Computed properties of CaIn2C2 (P2/m)

CaIn2C2 was modelled from CaGa2C2 (P2/m; itself a randomly generated crystal) by replacing Ga by In.

Method
We optimised the atoms and lattice with plane-wave r2SCAN in VASP, keeping the symmetry. For comparison we relaxed it with PBE (VASP), the machine-learned potential MACE-MPA-0 and PBEsol (GPAW).

Computing times, on virtual CPUs of a shared server
Method | k-points | One run
r2SCAN (VASP) | 10×12×7 | not given
r2SCAN (GPAW) | 10×12×7 | 3.7 min on 8 CPUs
PBE (VASP) | 10×12×7 | not given
PBEsol (GPAW) | 10×12×7 | 2.3 min on 4 CPUs
r2SCAN+rVV10 (VASP) | 10×12×7 | not given
MACE-MPA-0 | n/a | under 1 s on 1 CPU
One run is the wall time to compute the 5-atom cell from scratch, at fixed geometry with those k-points, plus any analysis of its bands, orbitals and charges, which differs between methods.

A machine-learned potential finds that this structure, once disturbed, distorts and gains at least 186 meV per atom. The density of states is a broadened average over interpolated bands, and can be 20% or more from the value at the Fermi level itself. The formation energy's elemental references include diamond-cubic C.

Properties
Formation energy (eV/atom): r2SCAN gives 0.737, PBE gives 0.840, MACE-MPA-0 gives 0.802, PBEsol gives 0.845
Volume per atom (Å³): r2SCAN gives 18.18, PBE gives 18.49, MACE-MPA-0 gives 18.75, PBEsol gives 17.63
Bulk modulus (GPa): MACE-MPA-0 gives 66
Density of states at E_F (states/eV per atom): r2SCAN gives 0.26, PBE gives 0.29, PBEsol gives 0.27
Highest phonon at Γ (cm⁻¹): MACE-MPA-0 gives 638

It has no band gap in r2SCAN.

Stability
At 0 K, local-orbital WC in the program SIESTA finds it unstable, with imaginary vibration at the zone centre (down to 158i cm⁻¹). In r2SCAN it is unstable against its elements.

Structure
{"space_group": "P2/m (No. 10)", "abc_angstrom": [4.102, 3.53, 6.469], "angles": [90, 103.9, 90], "sites": [["C", "1b", 0, 0.5, 0], ["C", "1g", 0.5, 0, 0.5], ["Ca", "1f", 0, 0.5, 0.5], ["In", "2m", 0.3205, 0, 0.164]]}